Relaxed crystal structures

CuAg9 (C2/m), relaxed in r2SCAN:
{"group": "C2/m", "cell": {"a": 14.665, "b": 4.033, "c": 5.765, "beta": 100.83}, "sites": [["Cu", "2a", 0, 0, 0], ["Ag", "2c", 0, 0, 0.5], ["Ag", "4i", 0.197, 0, 0.0981], ["Ag", "4i", 0.2001, 0, 0.6011], ["Ag", "4i", 0.4026, 0, 0.1954], ["Ag", "4i", 0.4029, 0, 0.7062]]}

Ba3Ag11 (Immm), relaxed in r2SCAN-L:
{"group": "Immm", "cell": {"a": 4.802, "b": 10.232, "c": 14.23}, "sites": [["Ba", "2a", 0, 0, 0], ["Ba", "4i", 0, 0, 0.3068], ["Ag", "2d", 0.5, 0, 0.5], ["Ag", "4h", 0, 0.2089, 0.5], ["Ag", "8l", 0, 0.2795, 0.1216], ["Ag", "8l", 0, 0.3554, 0.3274]]}
